Relaxed structures: Pnma Ir3Si4(100) on P-6m2 WC(10-10)

3 cells of Ir3Si4(100) on 8 of WC(10-10), with [001] along [1-210]; the film is strained by +2.3% and +0.3% in the plane and −0.6% along its normal. The learned potential PET-MAD placed the film on the substrate, for up to three pairs of terminations. DFT then relaxed up to 6 Å on each side of the interface, with the rest of the substrate held and the rest of the film rigid, and the same atoms of each slab alone.

The interface (40 C, 36 Ir, 48 Si and 40 W atoms), relaxed in r2SCAN+rVV10:
164
Lattice="0 5.8098 0 -11.3315 0 0 0 0 43.2" pbc="T T F"
W -8.501 0 6.61
W -5.668 0 6.61
W -2.835 0 6.61
W -0.002 0 6.61
W -8.501 2.905 6.61
W -5.668 2.905 6.61
W -2.835 2.905 6.61
W -0.002 2.905 6.61
C -9.918 1.452 7.336
C -7.086 1.452 7.336
C -4.253 1.452 7.336
C -1.42 1.452 7.336
C -9.918 4.357 7.336
C -7.086 4.357 7.336
C -4.253 4.357 7.336
C -1.42 4.357 7.336
W -8.5 1.453 9.041
W -5.667 1.453 9.041
W -2.834 1.453 9.041
W -0.002 1.453 9.041
W -8.5 4.357 9.041
W -5.667 4.357 9.041
W -2.834 4.357 9.041
W -0.002 4.357 9.041
C -9.92 0 9.897
C -7.087 0 9.897
C -4.254 0 9.897
C -1.422 0 9.897
C -9.92 2.905 9.897
C -7.087 2.905 9.897
C -4.254 2.905 9.897
C -1.422 2.905 9.897
W -8.499 0 11.571
W -5.666 0 11.571
W -2.833 0 11.571
W 0 0 11.571
W -8.499 2.905 11.571
W -5.666 2.905 11.571
W -2.833 2.905 11.571
W 0 2.905 11.571
C -9.915 1.453 12.41
C -7.082 1.453 12.41
C -4.249 1.453 12.41
C -1.416 1.453 12.41
C -9.915 4.357 12.41
C -7.082 4.357 12.41
C -4.249 4.357 12.41
C -1.416 4.357 12.41
W -8.499 1.462 14.084
W -5.664 1.462 14.087
W -2.833 1.457 14.078
W -0.001 1.462 14.087
W -2.833 4.347 14.075
W -8.499 4.352 14.093
W -5.665 4.353 14.091
W 0 4.353 14.091
C -9.913 0.005 14.891
C -7.084 0.005 14.891
C -4.244 0.001 14.891
C -1.421 0.001 14.891
C -4.248 2.898 14.946
C -1.417 2.898 14.946
C -9.915 2.907 14.96
C -7.082 2.906 14.96
W -11.321 0.011 16.546
W -8.498 0.04 16.545
W -5.676 0.011 16.546
W -2.833 5.789 16.541
W -5.657 2.887 16.646
W -2.833 2.884 16.631
W -0.008 2.887 16.646
W -8.498 2.882 16.667
C -9.945 1.433 17.33
C -7.051 1.433 17.33
C -4.175 1.419 17.344
C -1.49 1.419 17.344
C -4.285 4.361 17.328
C -1.38 4.361 17.328
C -9.908 4.424 17.373
C -7.088 4.424 17.373
Si -8.498 4.26 18.868
Si -4.636 5.022 19.01
Si -1.027 5.022 19.01
Ir -10.1 0.166 19.081
Ir -6.896 0.165 19.081
Ir -2.832 0.87 19.126
Ir -8.497 2.468 20.311
Ir -4.56 2.973 20.305
Ir -1.103 2.973 20.305
Si -10.376 4.126 20.651
Si -6.618 4.126 20.651
Si -2.831 4.552 20.652
Si -10.376 0.943 21.341
Si -6.618 0.943 21.341
Si -2.831 1.172 21.481
Si -8.497 3.639 22.366
Si -4.721 3.742 22.434
Si -0.941 3.742 22.435
Ir -8.497 1.407 23.037
Ir -4.771 1.439 22.993
Ir -0.891 1.44 22.993
Ir -10.346 4.941 22.971
Ir -6.647 4.941 22.97
Ir -2.831 5.014 22.997
Si -10.365 2.686 24.006
Si -6.628 2.686 24.006
Si -2.831 2.684 23.999
Si -8.497 5.59 24.776
Si -4.72 5.59 24.776
Si -0.942 5.59 24.776
Ir -8.497 2.055 25.821
Ir -4.72 2.055 25.821
Ir -0.943 2.055 25.821
Ir -10.385 4.353 25.779
Ir -6.608 4.353 25.779
Ir -2.831 4.353 25.779
Si -10.386 0.811 26.379
Si -6.609 0.811 26.379
Si -2.831 0.811 26.379
Si -8.497 3.907 27.367
Si -4.72 3.907 27.367
Si -0.942 3.907 27.367
Si -8.497 1.277 28.157
Si -4.72 1.277 28.157
Si -0.942 1.277 28.157
Ir -10.384 5.494 28.49
Ir -6.607 5.494 28.49
Ir -2.83 5.494 28.49
Ir -8.497 3.21 29.671
Ir -4.72 3.21 29.671
Ir -0.942 3.21 29.671
Si -10.385 1.617 30.005
Si -6.608 1.617 30.005
Si -2.831 1.617 30.005
Si -10.385 4.799 30.795
Si -6.608 4.799 30.795
Si -2.831 4.799 30.795
Si -8.498 2.086 31.79
Si -4.721 2.086 31.79
Si -0.943 2.086 31.79
Ir -8.502 4.38 32.337
Ir -4.725 4.38 32.337
Ir -0.947 4.38 32.337
Ir -10.387 0.843 32.353
Ir -6.609 0.843 32.353
Ir -2.832 0.843 32.353
Si -10.389 3.12 33.386
Si -6.611 3.12 33.386
Si -2.834 3.12 33.386
Si -8.502 0.174 34.169
Si -4.725 0.174 34.169
Si -0.947 0.174 34.169
Ir -8.5 3.683 35.093
Ir -4.723 3.683 35.093
Ir -0.946 3.683 35.093
Ir -10.391 1.408 35.186
Ir -6.614 1.408 35.186
Ir -2.837 1.408 35.186
Si -10.388 4.909 35.721
Si -6.611 4.909 35.721
Si -2.834 4.909 35.721
Si -8.502 1.891 36.592
Si -4.725 1.891 36.592
Si -0.947 1.891 36.592

The strained slab of Pnma Ir3Si4(100) alone (36 Ir and 48 Si atoms), relaxed in r2SCAN+rVV10:
84
Lattice="0 5.8098 0 -11.3315 0 0 0 0 30.72" pbc="T T F"
Si -8.495 4.678 6.506
Si -4.718 4.681 6.506
Si -0.94 4.677 6.505
Ir -10.384 0.205 6.82
Ir -6.608 0.206 6.82
Ir -2.828 0.206 6.82
Ir -8.494 2.708 7.909
Ir -4.718 2.71 7.909
Ir -0.941 2.708 7.909
Si -10.383 4.153 8.219
Si -6.606 4.154 8.219
Si -2.829 4.154 8.219
Si -10.384 1.035 8.982
Si -6.606 1.035 8.982
Si -2.829 1.035 8.982
Si -8.495 3.701 9.994
Si -4.718 3.701 9.994
Si -0.941 3.7 9.994
Ir -10.383 4.95 10.548
Ir -6.606 4.95 10.548
Ir -2.829 4.95 10.548
Ir -8.495 1.419 10.598
Ir -4.718 1.419 10.598
Ir -0.94 1.419 10.598
Si -10.384 2.672 11.584
Si -6.607 2.672 11.584
Si -2.829 2.672 11.584
Si -8.496 5.571 12.359
Si -4.719 5.571 12.359
Si -0.942 5.571 12.359
Ir -8.496 2.036 13.404
Ir -4.719 2.036 13.404
Ir -0.942 2.036 13.404
Ir -10.384 4.334 13.362
Ir -6.607 4.334 13.362
Ir -2.83 4.334 13.362
Si -10.385 0.792 13.962
Si -6.608 0.792 13.962
Si -2.831 0.792 13.962
Si -8.496 3.888 14.95
Si -4.719 3.888 14.95
Si -0.942 3.888 14.95
Si -8.496 1.258 15.74
Si -4.719 1.258 15.74
Si -0.942 1.258 15.74
Ir -10.384 5.475 16.073
Ir -6.606 5.475 16.073
Ir -2.829 5.475 16.073
Ir -8.496 3.192 17.254
Ir -4.719 3.192 17.254
Ir -0.942 3.192 17.254
Si -10.384 1.598 17.587
Si -6.607 1.598 17.587
Si -2.83 1.598 17.587
Si -10.385 4.78 18.377
Si -6.607 4.78 18.377
Si -2.83 4.78 18.377
Si -8.497 2.067 19.373
Si -4.72 2.067 19.373
Si -0.943 2.067 19.373
Ir -10.386 0.824 19.936
Ir -6.609 0.824 19.936
Ir -2.831 0.824 19.936
Ir -8.501 4.362 19.92
Ir -4.724 4.362 19.92
Ir -0.947 4.362 19.92
Si -10.388 3.102 20.969
Si -6.611 3.102 20.969
Si -2.833 3.102 20.969
Si -8.501 0.155 21.752
Si -4.724 0.155 21.752
Si -0.947 0.155 21.752
Ir -8.5 3.664 22.676
Ir -4.723 3.664 22.676
Ir -0.945 3.664 22.676
Ir -10.39 1.389 22.769
Ir -6.613 1.389 22.769
Ir -2.836 1.389 22.769
Si -10.387 4.89 23.304
Si -6.61 4.89 23.304
Si -2.833 4.89 23.304
Si -8.501 1.872 24.175
Si -4.724 1.872 24.175
Si -0.947 1.872 24.175

The interface (40 C, 36 Ir, 48 Si and 40 W atoms), relaxed in r2SCAN+rVV10:
164
Lattice="0 5.8098 0 -11.3315 0 0 0 0 43.2" pbc="T T F"
W -8.501 0 6.749
W -5.668 0 6.749
W -2.835 0 6.749
W -0.002 0 6.749
W -8.501 2.905 6.749
W -5.668 2.905 6.749
W -2.835 2.905 6.749
W -0.002 2.905 6.749
C -9.918 1.452 7.475
C -7.086 1.452 7.475
C -4.253 1.452 7.475
C -1.42 1.452 7.475
C -9.918 4.357 7.475
C -7.086 4.357 7.475
C -4.253 4.357 7.475
C -1.42 4.357 7.475
W -8.5 1.453 9.18
W -5.667 1.453 9.18
W -2.834 1.453 9.18
W -0.002 1.453 9.18
W -8.5 4.357 9.18
W -5.667 4.357 9.18
W -2.834 4.357 9.18
W -0.002 4.357 9.18
C -9.92 0 10.036
C -7.087 0 10.036
C -4.254 0 10.036
C -1.422 0 10.036
C -9.92 2.905 10.036
C -7.087 2.905 10.036
C -4.254 2.905 10.036
C -1.422 2.905 10.036
W -8.499 0 11.71
W -5.666 0 11.71
W -2.833 0 11.71
W 0 0 11.71
W -8.499 2.905 11.71
W -5.666 2.905 11.71
W -2.833 2.905 11.71
W 0 2.905 11.71
C -9.915 1.453 12.549
C -7.082 1.453 12.549
C -4.249 1.453 12.549
C -1.416 1.453 12.549
C -9.915 4.357 12.549
C -7.082 4.357 12.549
C -4.249 4.357 12.549
C -1.416 4.357 12.549
W -2.833 1.444 14.218
W -8.499 1.455 14.212
W -5.666 1.452 14.224
W 0 1.452 14.224
W -8.499 4.361 14.22
W -5.666 4.362 14.229
W -2.833 4.36 14.224
W 0 4.362 14.229
C -4.251 2.892 15.045
C -1.414 2.892 15.045
C -9.915 0.007 15.064
C -7.082 0.007 15.064
C -4.25 0.003 15.072
C -1.416 0.003 15.072
C -9.919 2.91 15.061
C -7.077 2.91 15.061
W -11.317 0.007 16.75
W -8.498 0.045 16.709
W -5.68 0.007 16.75
W -8.499 2.893 16.715
W -5.662 2.867 16.737
W -2.833 2.866 16.68
W -0.003 2.867 16.736
W -2.833 5.807 16.768
C -4.261 4.321 17.332
C -1.404 4.321 17.332
C -4.27 1.443 17.486
C -1.395 1.443 17.486
C -9.841 1.475 17.475
C -7.156 1.475 17.475
C -9.913 4.424 17.58
C -7.084 4.424 17.58
Si -8.499 4.053 18.906
Si -4.598 4.155 19.08
Si -1.067 4.155 19.08
Ir -8.498 1.7 19.305
Ir -4.675 1.792 19.54
Ir -0.991 1.792 19.54
Ir -10.389 5.208 19.669
Ir -6.608 5.209 19.669
Ir -2.833 5.441 19.99
Si -10.393 2.878 20.23
Si -6.604 2.878 20.23
Si -2.833 2.988 20.317
Si -8.498 5.781 21.189
Si -4.807 0.028 21.268
Si -0.858 0.029 21.268
Si -8.498 2.539 22.051
Si -4.734 2.526 22.092
Si -0.931 2.526 22.092
Ir -10.361 4.064 22.373
Ir -6.636 4.064 22.373
Ir -2.833 3.975 22.479
Ir -8.498 0.596 23.508
Ir -4.775 0.543 23.576
Ir -0.89 0.543 23.576
Si -2.833 2.095 23.937
Si -10.378 2.16 23.92
Si -6.619 2.16 23.92
Si -10.387 4.771 24.694
Si -6.609 4.771 24.694
Si -2.832 4.771 24.694
Si -8.499 1.675 25.682
Si -4.721 1.675 25.682
Si -0.944 1.675 25.682
Ir -10.387 2.919 26.241
Ir -6.61 2.919 26.241
Ir -2.833 2.919 26.241
Ir -8.498 5.217 26.283
Ir -4.72 5.217 26.283
Ir -0.943 5.217 26.283
Si -10.387 0.644 27.286
Si -6.609 0.644 27.286
Si -2.832 0.644 27.286
Si -8.498 3.549 28.049
Si -4.721 3.549 28.049
Si -0.944 3.549 28.049
Ir -8.499 0.015 29.093
Ir -4.721 0.015 29.093
Ir -0.944 0.015 29.093
Ir -10.387 2.312 29.051
Ir -6.609 2.312 29.051
Ir -2.832 2.312 29.051
Si -10.387 4.58 29.652
Si -6.61 4.58 29.652
Si -2.833 4.58 29.652
Si -8.498 1.867 30.64
Si -4.721 1.867 30.64
Si -0.944 1.867 30.64
Si -8.498 5.046 31.429
Si -4.721 5.046 31.429
Si -0.944 5.046 31.429
Ir -10.387 3.455 31.759
Ir -6.609 3.455 31.759
Ir -2.832 3.455 31.759
Ir -8.5 1.126 32.936
Ir -4.723 1.126 32.936
Ir -0.945 1.126 32.936
Si -10.388 5.396 33.302
Si -6.611 5.396 33.302
Si -2.834 5.396 33.302
Si -10.389 2.743 34.028
Si -6.612 2.743 34.028
Si -2.835 2.743 34.028
Si -8.506 0.017 35.17
Si -4.729 0.017 35.17
Si -0.952 0.017 35.17
Ir -8.503 2.364 35.532
Ir -4.726 2.364 35.532
Ir -0.949 2.364 35.532
Ir -10.394 4.6 35.578
Ir -6.617 4.6 35.578
Ir -2.84 4.6 35.578
Si -10.391 1.205 36.411
Si -6.614 1.205 36.411
Si -2.837 1.205 36.411

The strained slab of Pnma Ir3Si4(100) alone (36 Ir and 48 Si atoms), relaxed in r2SCAN+rVV10:
84
Lattice="0 5.8098 0 -11.3315 0 0 0 0 30.72" pbc="T T F"
Si -8.497 4.159 6.6
Si -4.72 4.159 6.6
Si -0.943 4.159 6.6
Ir -8.497 1.771 7.479
Ir -4.72 1.771 7.479
Ir -0.943 1.771 7.479
Ir -10.386 5.337 7.512
Ir -6.609 5.337 7.512
Ir -2.831 5.337 7.512
Si -10.386 3.001 7.835
Si -6.609 3.001 7.835
Si -2.832 3.001 7.835
Si -8.497 5.701 8.988
Si -4.72 5.701 8.988
Si -0.943 5.701 8.988
Si -8.497 2.553 9.742
Si -4.72 2.553 9.742
Si -0.943 2.553 9.742
Ir -10.386 4.083 10.093
Ir -6.608 4.083 10.093
Ir -2.831 4.083 10.093
Ir -8.497 0.597 11.255
Ir -4.72 0.597 11.255
Ir -0.943 0.597 11.255
Si -10.385 2.173 11.594
Si -6.608 2.173 11.594
Si -2.831 2.173 11.594
Si -10.384 4.804 12.384
Si -6.607 4.804 12.384
Si -2.83 4.804 12.384
Si -8.496 1.708 13.372
Si -4.719 1.708 13.372
Si -0.942 1.708 13.372
Ir -10.385 2.953 13.93
Ir -6.608 2.953 13.93
Ir -2.83 2.953 13.93
Ir -8.495 5.25 13.973
Ir -4.718 5.25 13.973
Ir -0.941 5.25 13.973
Si -10.384 0.678 14.976
Si -6.607 0.678 14.976
Si -2.83 0.678 14.976
Si -8.496 3.583 15.738
Si -4.719 3.583 15.738
Si -0.942 3.583 15.738
Ir -10.384 2.345 16.741
Ir -6.607 2.345 16.741
Ir -2.83 2.345 16.741
Ir -8.496 0.048 16.783
Ir -4.719 0.048 16.783
Ir -0.942 0.048 16.783
Si -10.385 4.613 17.341
Si -6.608 4.613 17.341
Si -2.83 4.613 17.341
Si -8.496 1.9 18.329
Si -4.719 1.9 18.329
Si -0.941 1.9 18.329
Si -8.496 5.08 19.119
Si -4.719 5.08 19.119
Si -0.941 5.08 19.119
Ir -10.384 3.488 19.448
Ir -6.607 3.488 19.448
Ir -2.83 3.488 19.448
Ir -8.497 1.159 20.626
Ir -4.72 1.159 20.626
Ir -0.943 1.159 20.626
Si -10.386 5.43 20.992
Si -6.609 5.43 20.992
Si -2.832 5.43 20.992
Si -10.387 2.776 21.718
Si -6.61 2.776 21.718
Si -2.833 2.776 21.718
Si -8.504 0.05 22.86
Si -4.727 0.05 22.86
Si -0.949 0.05 22.86
Ir -8.501 2.397 23.222
Ir -4.724 2.397 23.222
Ir -0.947 2.397 23.222
Ir -10.392 4.633 23.268
Ir -6.615 4.633 23.268
Ir -2.838 4.633 23.268
Si -10.389 1.238 24.101
Si -6.612 1.238 24.101
Si -2.835 1.238 24.101

The interface (40 C, 36 Ir, 48 Si and 40 W atoms), relaxed in r2SCAN+rVV10:
164
Lattice="0 5.8098 0 -11.3315 0 0 0 0 43.2" pbc="T T F"
W -8.501 0 6.625
W -5.668 0 6.625
W -2.835 0 6.625
W -0.002 0 6.625
W -8.501 2.905 6.625
W -5.668 2.905 6.625
W -2.835 2.905 6.625
W -0.002 2.905 6.625
C -9.918 1.452 7.351
C -7.086 1.452 7.351
C -4.253 1.452 7.351
C -1.42 1.452 7.351
C -9.918 4.357 7.351
C -7.086 4.357 7.351
C -4.253 4.357 7.351
C -1.42 4.357 7.351
W -8.5 1.453 9.056
W -5.667 1.453 9.056
W -2.834 1.453 9.056
W -0.002 1.453 9.056
W -8.5 4.357 9.056
W -5.667 4.357 9.056
W -2.834 4.357 9.056
W -0.002 4.357 9.056
C -9.92 0 9.912
C -7.087 0 9.912
C -4.254 0 9.912
C -1.422 0 9.912
C -9.92 2.905 9.912
C -7.087 2.905 9.912
C -4.254 2.905 9.912
C -1.422 2.905 9.912
W -8.499 0 11.586
W -5.666 0 11.586
W -2.833 0 11.586
W 0 0 11.586
W -8.499 2.905 11.586
W -5.666 2.905 11.586
W -2.833 2.905 11.586
W 0 2.905 11.586
C -9.915 1.453 12.424
C -7.082 1.453 12.424
C -4.249 1.453 12.424
C -1.416 1.453 12.424
C -9.915 4.357 12.424
C -7.082 4.357 12.424
C -4.249 4.357 12.424
C -1.416 4.357 12.424
W -5.669 1.449 14.093
W -11.329 1.453 14.107
W -8.501 1.45 14.114
W -2.83 1.452 14.101
W -8.499 4.356 14.11
W -5.669 4.358 14.09
W -2.831 4.36 14.094
W 0.001 4.356 14.097
C -7.092 2.91 14.942
C -4.246 2.908 14.909
C -1.414 2.914 14.944
C -4.249 5.807 14.915
C -1.419 5.809 14.946
C -9.911 2.91 14.952
C -9.909 5.805 14.954
C -7.089 5.802 14.95
W -8.489 2.926 16.645
W -5.648 2.917 16.565
W -2.84 2.925 16.609
W -0.006 2.951 16.613
W -8.508 5.802 16.644
W -5.654 5.799 16.591
W -2.829 5.806 16.611
W -0.003 5.798 16.604
C -4.25 1.458 17.25
C -4.25 4.348 17.195
C -9.996 1.446 17.328
C -7.113 1.45 17.291
C -1.35 1.48 17.384
C -6.99 4.333 17.453
C -9.896 4.359 17.496
C -1.486 4.377 17.489
Si -0.006 1.429 18.779
Si -7.678 1.609 19.028
Si -4.119 1.623 19.039
Si -6.237 4.376 19.315
Si -9.741 4.399 19.396
Si -1.969 4.434 19.378
Ir -2.13 2.136 20.315
Ir -9.665 2.176 20.412
Ir -3.971 5.61 20.435
Ir -5.899 2.183 20.473
Ir -7.937 5.649 20.471
Ir -0.167 5.678 20.474
Si -3.948 3.393 21.247
Si -0.257 3.398 21.224
Si -7.811 3.407 21.325
Si -2.167 0.374 22.047
Si -5.898 0.353 22.085
Si -9.708 0.385 22.16
Ir -9.707 2.64 23.204
Ir -5.927 2.634 23.214
Ir -2.151 2.623 23.164
Ir -7.807 4.939 23.19
Ir -4.02 4.913 23.178
Ir -0.289 4.918 23.165
Si -7.81 1.411 23.726
Si -4.039 1.39 23.712
Si -0.27 1.392 23.71
Si -9.704 4.489 24.729
Si -5.927 4.489 24.729
Si -2.15 4.489 24.729
Si -9.704 1.86 25.519
Si -5.927 1.86 25.519
Si -2.15 1.86 25.519
Ir -7.815 0.266 25.852
Ir -4.038 0.266 25.852
Ir -0.261 0.266 25.852
Ir -9.705 3.793 27.033
Ir -5.928 3.793 27.033
Ir -2.15 3.793 27.033
Si -7.816 2.2 27.366
Si -4.039 2.2 27.366
Si -0.261 2.2 27.366
Si -7.816 5.381 28.156
Si -4.039 5.381 28.156
Si -0.262 5.381 28.156
Si -9.704 2.667 29.144
Si -5.927 2.667 29.144
Si -2.15 2.667 29.144
Ir -7.815 1.423 29.702
Ir -4.038 1.423 29.702
Ir -0.261 1.423 29.702
Ir -9.705 4.935 29.745
Ir -5.928 4.935 29.745
Ir -2.15 4.935 29.745
Si -7.816 3.698 30.748
Si -4.039 3.698 30.748
Si -0.262 3.698 30.748
Si -9.705 0.793 31.511
Si -5.928 0.793 31.511
Si -2.15 0.793 31.511
Ir -7.819 2.044 32.506
Ir -4.042 2.044 32.506
Ir -0.265 2.044 32.506
Ir -9.705 4.304 32.54
Ir -5.928 4.304 32.54
Ir -2.151 4.304 32.54
Si -7.814 5.561 33.102
Si -4.037 5.561 33.102
Si -0.26 5.561 33.102
Si -9.703 2.409 34.089
Si -5.926 2.409 34.089
Si -2.149 2.409 34.089
Si -9.706 5.116 34.875
Si -5.929 5.116 34.875
Si -2.151 5.116 34.875
Ir -7.817 0.756 35.206
Ir -4.04 0.756 35.206
Ir -0.263 0.756 35.206
Ir -9.705 3.221 36.249
Ir -5.928 3.221 36.249
Ir -2.151 3.221 36.249
Si -7.816 4.569 36.56
Si -4.038 4.569 36.56
Si -0.261 4.569 36.56

The strained slab of Pnma Ir3Si4(100) alone (36 Ir and 48 Si atoms), relaxed in r2SCAN+rVV10:
84
Lattice="0 5.8098 0 -11.3315 0 0 0 0 30.72" pbc="T T F"
Si -7.83 1.64 6.574
Si -4.053 1.64 6.574
Si -0.276 1.64 6.574
Si -9.718 4.381 7.382
Si -5.941 4.381 7.382
Si -2.164 4.381 7.382
Ir -9.719 2.081 7.963
Ir -5.941 2.081 7.963
Ir -2.164 2.081 7.963
Ir -7.829 5.594 8.031
Ir -4.052 5.594 8.031
Ir -0.275 5.594 8.031
Si -7.83 3.326 8.959
Si -4.053 3.326 8.959
Si -0.276 3.326 8.959
Si -9.72 0.364 9.733
Si -5.943 0.364 9.733
Si -2.166 0.364 9.733
Ir -9.722 2.627 10.8
Ir -5.945 2.627 10.8
Ir -2.167 2.627 10.8
Ir -7.833 4.913 10.787
Ir -4.056 4.913 10.787
Ir -0.278 4.913 10.787
Si -7.833 1.385 11.339
Si -4.056 1.385 11.339
Si -0.279 1.385 11.339
Si -9.721 4.489 12.342
Si -5.944 4.489 12.342
Si -2.167 4.489 12.342
Si -9.721 1.859 13.131
Si -5.944 1.859 13.131
Si -2.167 1.859 13.131
Ir -7.832 0.266 13.465
Ir -4.054 0.266 13.465
Ir -0.277 0.266 13.465
Ir -9.721 3.793 14.646
Ir -5.944 3.793 14.646
Ir -2.167 3.793 14.646
Si -7.832 2.2 14.979
Si -4.055 2.2 14.979
Si -0.278 2.2 14.979
Si -7.833 5.381 15.769
Si -4.056 5.381 15.769
Si -0.278 5.381 15.769
Si -9.721 2.667 16.757
Si -5.944 2.667 16.757
Si -2.167 2.667 16.757
Ir -7.832 1.423 17.315
Ir -4.055 1.423 17.315
Ir -0.278 1.423 17.315
Ir -9.721 4.935 17.358
Ir -5.944 4.935 17.358
Ir -2.167 4.935 17.358
Si -7.833 3.698 18.36
Si -4.056 3.698 18.36
Si -0.278 3.698 18.36
Si -9.721 0.793 19.124
Si -5.944 0.793 19.124
Si -2.167 0.793 19.124
Ir -7.836 2.044 20.118
Ir -4.058 2.044 20.118
Ir -0.281 2.044 20.118
Ir -9.722 4.304 20.153
Ir -5.944 4.304 20.153
Ir -2.167 4.304 20.153
Si -7.831 5.561 20.715
Si -4.054 5.561 20.715
Si -0.277 5.561 20.715
Si -9.72 2.409 21.702
Si -5.943 2.409 21.702
Si -2.166 2.409 21.702
Si -9.722 5.116 22.488
Si -5.945 5.116 22.488
Si -2.168 5.116 22.488
Ir -7.833 0.756 22.819
Ir -4.056 0.756 22.819
Ir -0.279 0.756 22.819
Ir -9.722 3.221 23.861
Ir -5.944 3.221 23.861
Ir -2.167 3.221 23.861
Si -7.832 4.569 24.173
Si -4.055 4.569 24.173
Si -0.278 4.569 24.173
